Relaxed structures from a DFT study of Hf(HN(CH3)2)(N(CH3)2)2CpN adsorbed on Hf/N-terminated HfN(100)

They can include metastable forms and reference structures, such as a clean host or a free molecule. Learned potentials proposed many of the starting structures, and made any amorphous part.

A slab (11 C, 24 H, 61 Hf and 64 N atoms), relaxed in rev-vdW-DF2 with the first 60 atoms held:
160
Lattice="13.205 0 0 -6.2141 11.6514 0 0 0 27.5" pbc="T T F"
N 0.01 0 6
Hf 8.166 0.388 6
N 3.117 0.777 6
Hf 11.273 1.165 6
N 6.224 1.554 6
Hf 1.175 1.942 6
N 9.331 2.33 6
Hf 4.282 2.719 6
N -0.767 3.107 6
Hf 7.389 3.495 6
N 2.34 3.884 6
Hf 10.496 4.272 6
N 5.447 4.661 6
Hf 0.398 5.049 6
N 8.554 5.437 6
Hf 3.505 5.826 6
N -1.544 6.214 6
Hf 6.613 6.603 6
N 1.563 6.991 6
Hf -3.485 7.379 6
N 4.671 7.768 6
Hf -0.378 8.156 6
N 7.778 8.544 6
Hf 2.729 8.933 6
N -2.32 9.321 6
Hf 5.836 9.71 6
N 0.787 10.098 6
Hf -4.262 10.486 6
N 3.894 10.875 6
Hf -1.155 11.263 6
Hf 0.01 0 8.265
N 8.166 0.388 8.265
Hf 3.117 0.777 8.265
N 11.273 1.165 8.265
Hf 6.224 1.554 8.265
N 1.175 1.942 8.265
Hf 9.331 2.33 8.265
N 4.282 2.719 8.265
Hf -0.767 3.107 8.265
N 7.389 3.495 8.265
Hf 2.34 3.884 8.265
N 10.496 4.272 8.265
Hf 5.447 4.661 8.265
N 0.398 5.049 8.265
Hf 8.554 5.437 8.265
N 3.505 5.826 8.265
Hf -1.544 6.214 8.265
N 6.613 6.603 8.265
Hf 1.563 6.991 8.265
N -3.485 7.379 8.265
Hf 4.671 7.768 8.265
N -0.378 8.156 8.265
Hf 7.778 8.544 8.265
N 2.729 8.933 8.265
Hf -2.32 9.321 8.265
N 5.836 9.71 8.265
Hf 0.787 10.098 8.265
N -4.262 10.486 8.265
Hf 3.894 10.875 8.265
N -1.155 11.263 8.265
Hf 8.17 0.428 10.53
Hf 11.249 1.175 10.521
Hf 1.181 1.936 10.529
Hf 4.308 2.728 10.532
Hf 10.46 4.247 10.525
Hf 0.398 5.046 10.527
Hf 3.522 5.814 10.521
Hf 6.619 6.574 10.53
Hf -3.495 7.357 10.522
Hf -0.376 8.149 10.521
Hf 2.731 8.929 10.526
Hf 5.838 9.708 10.531
Hf -4.261 10.489 10.527
Hf -1.145 11.283 10.517
N 0.002 0.004 10.571
N 3.126 0.782 10.568
N 6.232 1.565 10.587
N 9.322 2.332 10.609
N -0.774 3.103 10.572
Hf 7.392 3.494 10.636
N 2.347 3.882 10.563
N 5.452 4.657 10.587
N 8.555 5.431 10.556
N -1.554 6.198 10.565
N 1.57 6.983 10.556
N 4.677 7.76 10.553
N 7.778 8.534 10.558
N -2.317 9.32 10.564
N 0.791 10.11 10.568
N 3.888 10.88 10.575
Hf 3.108 0.772 12.723
Hf -0.744 3.105 12.707
Hf 2.325 3.872 12.715
Hf -1.522 6.218 12.706
Hf 1.563 6.986 12.703
Hf 4.667 7.781 12.699
Hf 7.777 8.562 12.7
Hf -2.317 9.315 12.697
Hf 0.79 10.063 12.699
Hf 3.902 10.845 12.714
Hf -6.193 11.643 12.714
N 8.17 0.358 12.784
N 11.29 1.148 12.816
Hf 6.175 1.523 12.834
N 4.267 2.715 12.803
N 10.521 4.265 12.763
Hf 8.576 5.472 12.831
N 3.483 5.832 12.803
N 6.615 6.619 12.81
N -3.47 7.392 12.806
N -1.153 11.232 12.767
N 1.174 1.933 12.868
Hf 5.395 4.692 12.878
N 0.394 5.044 12.864
N -0.381 8.152 12.855
N 2.726 8.926 12.864
N 5.841 9.71 12.871
N -4.252 10.481 12.866
N 7.369 3.522 12.963
Hf 9.371 2.293 13.119
H 6.78 0.308 14.805
H -2.124 11.545 15.027
N 9.1 2.522 15.067
N 5.247 4.853 15.128
N 8.769 5.521 15.144
H 5.527 6.973 15.119
H -2.417 6.223 15.217
Hf 7.517 3.575 15.267
H 3.194 4.264 15.286
H 10.569 4.412 15.299
H 3.835 6.429 15.34
C 6.07 0.898 15.405
H 4.385 2.928 15.408
H 7.276 7.016 15.351
H 8.959 7.629 15.379
C 10.157 5.379 15.601
C 4.896 6.199 15.586
C 4.712 0.525 15.665
C 4.214 3.975 15.674
C 8.292 6.797 15.691
C 6.552 1.556 16.597
H 10.247 5.468 16.709
H 4.986 6.324 16.684
H 7.615 1.569 16.84
H 4.134 4.051 16.776
H 8.292 6.816 16.804
C 4.36 0.98 16.946
H 3.376 0.886 17.404
H 8.6 4.923 17.415
C 5.486 1.589 17.526
N 7.932 4.175 17.622
H 9.463 2.736 17.816
H 6.45 5.66 17.858
C 8.676 3.186 18.435
C 6.835 4.787 18.396
H 5.527 1.984 18.541
H 6.02 4.063 18.511
H 7.992 2.397 18.771
H 9.118 3.664 19.327
H 7.176 5.107 19.397

A slab (11 C, 24 H, 61 Hf and 64 N atoms), relaxed in rev-vdW-DF2 with the first 60 atoms held:
160
Lattice="13.205 0 0 -6.2141 11.6514 0 0 0 27.5" pbc="T T F"
N 0.01 0 6
Hf 8.166 0.388 6
N 3.117 0.777 6
Hf 11.273 1.165 6
N 6.224 1.554 6
Hf 1.175 1.942 6
N 9.331 2.33 6
Hf 4.282 2.719 6
N -0.767 3.107 6
Hf 7.389 3.495 6
N 2.34 3.884 6
Hf 10.496 4.272 6
N 5.447 4.661 6
Hf 0.398 5.049 6
N 8.554 5.437 6
Hf 3.505 5.826 6
N -1.544 6.214 6
Hf 6.613 6.603 6
N 1.563 6.991 6
Hf -3.485 7.379 6
N 4.671 7.768 6
Hf -0.378 8.156 6
N 7.778 8.544 6
Hf 2.729 8.933 6
N -2.32 9.321 6
Hf 5.836 9.71 6
N 0.787 10.098 6
Hf -4.262 10.486 6
N 3.894 10.875 6
Hf -1.155 11.263 6
Hf 0.01 0 8.265
N 8.166 0.388 8.265
Hf 3.117 0.777 8.265
N 11.273 1.165 8.265
Hf 6.224 1.554 8.265
N 1.175 1.942 8.265
Hf 9.331 2.33 8.265
N 4.282 2.719 8.265
Hf -0.767 3.107 8.265
N 7.389 3.495 8.265
Hf 2.34 3.884 8.265
N 10.496 4.272 8.265
Hf 5.447 4.661 8.265
N 0.398 5.049 8.265
Hf 8.554 5.437 8.265
N 3.505 5.826 8.265
Hf -1.544 6.214 8.265
N 6.613 6.603 8.265
Hf 1.563 6.991 8.265
N -3.485 7.379 8.265
Hf 4.671 7.768 8.265
N -0.378 8.156 8.265
Hf 7.778 8.544 8.265
N 2.729 8.933 8.265
Hf -2.32 9.321 8.265
N 5.836 9.71 8.265
Hf 0.787 10.098 8.265
N -4.262 10.486 8.265
Hf 3.894 10.875 8.265
N -1.155 11.263 8.265
Hf 8.18 0.375 10.513
Hf 11.271 1.125 10.52
Hf 1.163 1.922 10.529
Hf 4.282 2.721 10.525
Hf 7.381 3.495 10.523
Hf 10.504 4.267 10.521
Hf 0.401 5.048 10.524
Hf 3.522 5.849 10.535
Hf 6.602 6.631 10.536
Hf -3.496 7.392 10.521
Hf -0.38 8.155 10.53
Hf 2.765 8.949 10.528
Hf -4.285 10.48 10.53
Hf -1.164 11.26 10.532
N 3.108 0.773 10.565
N 6.227 1.547 10.57
N 9.333 2.322 10.568
N -0.769 3.091 10.566
N 2.342 3.885 10.571
N 5.448 4.671 10.562
N 8.553 5.443 10.557
N -1.547 6.215 10.557
N 1.573 7.002 10.574
N 4.672 7.776 10.57
N 7.772 8.55 10.586
N -2.325 9.324 10.569
N 0.792 10.095 10.576
N 3.895 10.872 10.59
N -6.208 11.649 10.558
Hf 5.836 9.71 10.656
Hf 3.127 0.779 12.714
Hf 6.212 1.56 12.712
Hf 9.321 2.353 12.701
Hf -0.766 3.119 12.712
Hf 2.344 3.884 12.708
Hf 5.453 4.651 12.711
Hf 8.561 5.408 12.692
Hf -1.54 6.204 12.702
Hf 1.553 6.982 12.714
Hf -2.321 9.322 12.744
Hf 0.754 10.091 12.71
Hf 0.031 0.021 12.836
N 8.13 0.405 12.801
N 11.259 1.193 12.752
N 1.183 1.958 12.808
N 3.501 5.82 12.833
N 6.633 6.587 12.824
N -3.455 7.342 12.77
Hf 7.865 8.514 12.817
N 2.7 8.927 12.777
N -4.248 10.496 12.801
N 4.277 2.723 12.861
N 7.384 3.49 12.863
N 10.5 4.262 12.858
N 0.404 5.044 12.857
Hf 4.677 7.744 12.864
N -0.377 8.148 12.867
N -1.158 11.268 12.868
N 5.858 9.708 12.991
Hf 3.822 10.918 13.052
H 8.265 7.199 14.897
H -2.454 8.21 15
N 4.064 10.798 15.022
H -0.216 2.308 15.111
N -0.044 0.171 15.162
N 4.662 7.75 15.205
Hf 5.709 9.859 15.202
H 1.864 1.129 15.269
H 11.435 1.386 15.339
H 4.747 5.615 15.337
H 6.337 6.443 15.389
H 2.713 6.869 15.363
C 8.533 8.129 15.415
H 2.77 8.681 15.406
H -4.316 10.98 15.368
C -0.703 1.411 15.586
C -3.313 8.566 15.582
C 1.338 0.223 15.659
C 5.291 6.519 15.705
C 3.283 7.763 15.719
C 7.82 8.572 16.578
H -0.583 1.583 16.672
H 1.371 0.301 16.763
H 5.256 6.451 16.811
H 3.257 7.697 16.828
C -3.222 9.284 16.782
H 6.849 8.188 16.886
H -2.327 9.771 17.167
H 4.003 9.825 17.266
H 10.849 0.353 17.419
C -4.495 9.283 17.399
N 4.967 9.942 17.601
C 5.051 11.307 18.152
H 5.098 7.933 18.264
H -4.737 9.766 18.346
H 6.104 11.56 18.347
C 5.246 8.948 18.651
H 6.288 9.046 18.983
H 4.49 11.395 19.1
H 4.587 9.091 19.526

A slab (11 C, 24 H, 61 Hf and 64 N atoms), relaxed in rev-vdW-DF2 with the first 60 atoms held:
160
Lattice="13.205 0 0 -6.2141 11.6514 0 0 0 27.5" pbc="T T F"
N 0.01 0 6
Hf 8.166 0.388 6
N 3.117 0.777 6
Hf 11.273 1.165 6
N 6.224 1.554 6
Hf 1.175 1.942 6
N 9.331 2.33 6
Hf 4.282 2.719 6
N -0.767 3.107 6
Hf 7.389 3.495 6
N 2.34 3.884 6
Hf 10.496 4.272 6
N 5.447 4.661 6
Hf 0.398 5.049 6
N 8.554 5.437 6
Hf 3.505 5.826 6
N -1.544 6.214 6
Hf 6.613 6.603 6
N 1.563 6.991 6
Hf -3.485 7.379 6
N 4.671 7.768 6
Hf -0.378 8.156 6
N 7.778 8.544 6
Hf 2.729 8.933 6
N -2.32 9.321 6
Hf 5.836 9.71 6
N 0.787 10.098 6
Hf -4.262 10.486 6
N 3.894 10.875 6
Hf -1.155 11.263 6
Hf 0.01 0 8.265
N 8.166 0.388 8.265
Hf 3.117 0.777 8.265
N 11.273 1.165 8.265
Hf 6.224 1.554 8.265
N 1.175 1.942 8.265
Hf 9.331 2.33 8.265
N 4.282 2.719 8.265
Hf -0.767 3.107 8.265
N 7.389 3.495 8.265
Hf 2.34 3.884 8.265
N 10.496 4.272 8.265
Hf 5.447 4.661 8.265
N 0.398 5.049 8.265
Hf 8.554 5.437 8.265
N 3.505 5.826 8.265
Hf -1.544 6.214 8.265
N 6.613 6.603 8.265
Hf 1.563 6.991 8.265
N -3.485 7.379 8.265
Hf 4.671 7.768 8.265
N -0.378 8.156 8.265
Hf 7.778 8.544 8.265
N 2.729 8.933 8.265
Hf -2.32 9.321 8.265
N 5.836 9.71 8.265
Hf 0.787 10.098 8.265
N -4.262 10.486 8.265
Hf 3.894 10.875 8.265
N -1.155 11.263 8.265
N 0.01 0.005 10.545
Hf 8.156 0.373 10.53
Hf 11.288 1.154 10.528
Hf 1.191 1.91 10.516
Hf 4.274 2.694 10.517
Hf 7.391 3.494 10.525
Hf 10.49 4.271 10.521
Hf 0.401 5.047 10.521
Hf 3.513 5.827 10.519
Hf 6.634 6.623 10.537
Hf -3.493 7.405 10.536
Hf -0.378 8.179 10.518
Hf 2.721 8.94 10.531
Hf 5.868 9.712 10.54
Hf -1.174 11.263 10.529
N 3.114 0.767 10.6
N 6.22 1.549 10.582
N 9.331 2.319 10.566
N -0.759 3.1 10.563
N 2.343 3.874 10.564
N 5.45 4.656 10.574
N 8.557 5.444 10.554
N -1.545 6.226 10.565
N 1.563 6.993 10.555
N 4.676 7.776 10.56
N 7.79 8.555 10.595
N -2.323 9.33 10.606
N 0.779 10.101 10.586
Hf -4.264 10.493 10.647
N 3.902 10.869 10.566
Hf 6.249 1.543 12.729
N 1.158 1.986 12.744
Hf 9.333 2.335 12.711
Hf -0.773 3.124 12.7
Hf 2.336 3.915 12.699
Hf 5.458 4.667 12.71
Hf 8.568 5.416 12.707
Hf -1.538 6.189 12.697
Hf 1.57 6.984 12.698
Hf 4.662 7.76 12.703
N -0.359 8.116 12.748
Hf 3.878 10.871 12.704
Hf 13.166 0.022 12.815
N 8.174 0.387 12.846
N 11.249 1.179 12.815
N 4.301 2.746 12.799
N 6.612 6.585 12.844
N -3.458 7.364 12.809
N 2.735 8.921 12.85
Hf -2.249 9.313 12.817
N 5.827 9.699 12.835
Hf 0.799 10.092 12.834
N -1.139 11.274 12.778
N 7.388 3.493 12.86
N 10.497 4.267 12.865
N 0.404 5.047 12.862
N 3.516 5.822 12.856
Hf 7.777 8.481 12.894
N -4.276 10.487 12.933
Hf 3.137 0.857 13.06
N 2.813 0.71 15.004
N 13.094 0.179 15.152
N 7.923 8.377 15.198
Hf -4.374 10.733 15.175
H 0.876 2.045 15.305
H -0.948 2.135 15.314
H 5.792 8.452 15.295
H 1.489 9.163 15.288
C 0.54 9.708 15.326
H 5.484 10.24 15.307
H 8.744 6.402 15.406
H -3.265 7.722 15.386
H -0.917 8.008 15.424
H 10.99 0.225 15.463
C -0.734 9.079 15.499
C -0.047 1.563 15.646
H 6.495 6.853 15.627
C 8.93 7.459 15.732
C 5.657 11.243 15.706
H 7.412 0.153 15.809
C 6.644 7.944 15.773
C 0.397 11.064 15.777
C -1.636 10.048 15.992
C -0.922 11.274 16.168
H 4.849 0.572 16.45
H -2.594 9.78 16.465
H -0.073 1.604 16.758
H 8.928 7.43 16.841
H 5.68 11.176 16.819
H 6.567 8.133 16.865
H 2.415 1.238 17.501
N -4.628 10.945 17.602
H -5.595 11.293 17.592
H 7.893 9.008 18.125
H 3.463 0.011 18.24
C 2.429 0.373 18.173
H -3.593 9.328 18.481
C -4.603 9.761 18.485
H 2.082 0.65 19.184
H -4.859 10.03 19.525

A slab (11 C, 24 H, 61 Hf and 64 N atoms), relaxed in rev-vdW-DF2 with the first 60 atoms held:
160
Lattice="13.205 0 0 -6.2141 11.6514 0 0 0 27.5" pbc="T T F"
N 0.01 0 6
Hf 8.166 0.388 6
N 3.117 0.777 6
Hf 11.273 1.165 6
N 6.224 1.554 6
Hf 1.175 1.942 6
N 9.331 2.33 6
Hf 4.282 2.719 6
N -0.767 3.107 6
Hf 7.389 3.495 6
N 2.34 3.884 6
Hf 10.496 4.272 6
N 5.447 4.661 6
Hf 0.398 5.049 6
N 8.554 5.437 6
Hf 3.505 5.826 6
N -1.544 6.214 6
Hf 6.613 6.603 6
N 1.563 6.991 6
Hf -3.485 7.379 6
N 4.671 7.768 6
Hf -0.378 8.156 6
N 7.778 8.544 6
Hf 2.729 8.933 6
N -2.32 9.321 6
Hf 5.836 9.71 6
N 0.787 10.098 6
Hf -4.262 10.486 6
N 3.894 10.875 6
Hf -1.155 11.263 6
Hf 0.01 0 8.265
N 8.166 0.388 8.265
Hf 3.117 0.777 8.265
N 11.273 1.165 8.265
Hf 6.224 1.554 8.265
N 1.175 1.942 8.265
Hf 9.331 2.33 8.265
N 4.282 2.719 8.265
Hf -0.767 3.107 8.265
N 7.389 3.495 8.265
Hf 2.34 3.884 8.265
N 10.496 4.272 8.265
Hf 5.447 4.661 8.265
N 0.398 5.049 8.265
Hf 8.554 5.437 8.265
N 3.505 5.826 8.265
Hf -1.544 6.214 8.265
N 6.613 6.603 8.265
Hf 1.563 6.991 8.265
N -3.485 7.379 8.265
Hf 4.671 7.768 8.265
N -0.378 8.156 8.265
Hf 7.778 8.544 8.265
N 2.729 8.933 8.265
Hf -2.32 9.321 8.265
N 5.836 9.71 8.265
Hf 0.787 10.098 8.265
N -4.262 10.486 8.265
Hf 3.894 10.875 8.265
N -1.155 11.263 8.265
Hf 8.14 0.376 10.539
Hf 11.274 1.165 10.527
Hf 1.192 1.931 10.53
Hf 4.285 2.696 10.533
Hf 7.373 3.479 10.52
Hf 10.504 4.271 10.515
Hf 0.401 5.048 10.527
Hf 3.512 5.823 10.535
Hf 6.603 6.598 10.524
Hf -3.47 7.402 10.509
Hf -0.39 8.194 10.525
Hf 2.71 8.945 10.539
Hf 5.831 9.707 10.528
Hf -4.225 10.488 10.519
N 3.118 0.774 10.564
N 6.216 1.543 10.585
N 9.324 2.327 10.553
N -0.757 3.103 10.56
N 2.346 3.878 10.566
N 5.443 4.651 10.567
N 8.557 5.441 10.57
N -1.539 6.226 10.569
N 1.557 6.998 10.576
N 4.662 7.77 10.567
N 7.782 8.547 10.57
N -2.316 9.328 10.589
N 0.783 10.098 10.575
N 3.886 10.878 10.564
N -6.193 11.644 10.569
Hf -1.155 11.264 10.651
Hf 13.198 0 12.709
Hf 9.366 2.336 12.69
Hf -0.764 3.106 12.708
Hf 2.338 3.895 12.714
Hf 5.442 4.665 12.742
Hf 8.558 5.431 12.699
Hf -1.532 6.187 12.703
Hf 1.572 6.98 12.715
Hf 4.668 7.763 12.717
Hf 7.749 8.537 12.703
Hf 3.908 10.879 12.713
N 8.183 0.408 12.829
Hf 3.088 0.795 12.844
Hf 6.257 1.641 12.818
N 1.161 1.946 12.82
N 4.273 2.73 12.801
N 7.424 3.525 12.761
N -3.502 7.349 12.789
N -0.368 8.127 12.773
N 2.738 8.928 12.841
N -4.297 10.474 12.76
N 11.28 1.168 12.868
N 10.5 4.276 12.851
N 0.398 5.05 12.864
N 3.505 5.826 12.874
N 6.619 6.597 12.858
N 5.836 9.706 12.866
Hf 0.815 10.101 12.869
Hf -2.362 9.251 13.032
N -1.153 11.284 12.986
H 7.587 2.084 14.854
H 6.56 4.573 14.989
N -2.235 9.477 14.999
N 2.977 0.73 15.168
N 0.78 10.073 15.223
Hf -1.302 11.11 15.203
H 0.843 0.574 15.273
H 2.025 2.638 15.306
H -4.455 10.659 15.347
H 8.327 0.076 15.411
C 6.667 2.351 15.39
H 3.829 2.67 15.363
H 1.639 8.116 15.393
H -0.176 8.191 15.417
H 2.91 10.123 15.422
C 6.226 3.706 15.572
C 1.765 0.06 15.651
C 2.94 2.109 15.671
C 0.745 8.693 15.738
C 2.007 10.691 15.75
C 6.256 1.631 16.556
H 1.685 0.116 16.758
H 6.647 0.653 16.828
H 2.885 2.141 16.778
C 5.535 3.786 16.788
H 0.789 8.672 16.846
H 2.03 10.68 16.859
H 5.053 4.677 17.19
H -3.473 9.709 17.236
C 5.56 2.511 17.4
H -2.077 8.769 17.75
N -1.732 10.845 17.674
H 3.948 0.058 17.836
C -2.634 9.697 17.934
H 5.11 2.267 18.364
H 0.027 9.97 18.443
H 6.161 0.091 18.639
C -0.636 10.816 18.667
H -2.993 9.709 18.979
H -1.029 10.681 19.691

A slab (60 Hf and 60 N atoms), relaxed in rev-vdW-DF2 with the first 60 atoms held:
120
Lattice="13.205 0 0 -6.2141 11.6514 0 0 0 20" pbc="T T F"
N 0.01 0 6
Hf 8.166 0.388 6
N 3.117 0.777 6
Hf 11.273 1.165 6
N 6.224 1.554 6
Hf 1.175 1.942 6
N 9.331 2.33 6
Hf 4.282 2.719 6
N -0.767 3.107 6
Hf 7.389 3.495 6
N 2.34 3.884 6
Hf 10.496 4.272 6
N 5.447 4.661 6
Hf 0.398 5.049 6
N 8.554 5.437 6
Hf 3.505 5.826 6
N -1.544 6.214 6
Hf 6.613 6.603 6
N 1.563 6.991 6
Hf -3.485 7.379 6
N 4.671 7.768 6
Hf -0.378 8.156 6
N 7.778 8.544 6
Hf 2.729 8.933 6
N -2.32 9.321 6
Hf 5.836 9.71 6
N 0.787 10.098 6
Hf -4.262 10.486 6
N 3.894 10.875 6
Hf -1.155 11.263 6
Hf 0.01 0 8.265
N 8.166 0.388 8.265
Hf 3.117 0.777 8.265
N 11.273 1.165 8.265
Hf 6.224 1.554 8.265
N 1.175 1.942 8.265
Hf 9.331 2.33 8.265
N 4.282 2.719 8.265
Hf -0.767 3.107 8.265
N 7.389 3.495 8.265
Hf 2.34 3.884 8.265
N 10.496 4.272 8.265
Hf 5.447 4.661 8.265
N 0.398 5.049 8.265
Hf 8.554 5.437 8.265
N 3.505 5.826 8.265
Hf -1.544 6.214 8.265
N 6.613 6.603 8.265
Hf 1.563 6.991 8.265
N -3.485 7.379 8.265
Hf 4.671 7.768 8.265
N -0.378 8.156 8.265
Hf 7.778 8.544 8.265
N 2.729 8.933 8.265
Hf -2.32 9.321 8.265
N 5.836 9.71 8.265
Hf 0.787 10.098 8.265
N -4.262 10.486 8.265
Hf 3.894 10.875 8.265
N -1.155 11.263 8.265
Hf 8.166 0.388 10.532
Hf 11.273 1.165 10.533
Hf 1.175 1.942 10.533
Hf 4.282 2.719 10.533
Hf 7.389 3.495 10.533
Hf 10.496 4.272 10.533
Hf 0.398 5.049 10.533
Hf 3.506 5.826 10.533
Hf 6.613 6.602 10.532
Hf -3.485 7.379 10.533
Hf -0.378 8.156 10.533
Hf 2.729 8.933 10.533
Hf 5.836 9.71 10.533
Hf -4.262 10.486 10.532
Hf -1.155 11.263 10.533
N 0.01 0 10.568
N 3.117 0.777 10.568
N 6.224 1.553 10.568
N 9.331 2.33 10.568
N -0.767 3.107 10.568
N 2.34 3.884 10.568
N 5.447 4.661 10.568
N 8.554 5.437 10.568
N -1.544 6.214 10.568
N 1.564 6.991 10.568
N 4.671 7.768 10.568
N 7.778 8.544 10.569
N -2.32 9.321 10.568
N 0.787 10.098 10.568
N 3.894 10.875 10.568
Hf 0.01 0 12.721
Hf 3.117 0.777 12.721
Hf 6.224 1.553 12.721
Hf 9.331 2.33 12.721
Hf -0.767 3.107 12.721
Hf 2.34 3.884 12.721
Hf 5.447 4.661 12.721
Hf 8.555 5.437 12.721
Hf -1.543 6.214 12.721
Hf 1.563 6.991 12.721
Hf 4.671 7.768 12.721
Hf 7.778 8.544 12.721
Hf -2.32 9.321 12.721
Hf 0.787 10.098 12.721
Hf 3.894 10.875 12.721
N 8.166 0.388 12.858
N 11.273 1.165 12.859
N 1.175 1.942 12.859
N 4.282 2.719 12.858
N 7.389 3.495 12.858
N 10.496 4.272 12.859
N 0.399 5.049 12.859
N 3.506 5.826 12.859
N 6.613 6.603 12.858
N -3.485 7.379 12.859
N -0.378 8.156 12.86
N 2.729 8.933 12.859
N 5.836 9.71 12.859
N -4.262 10.486 12.858
N -1.155 11.263 12.859
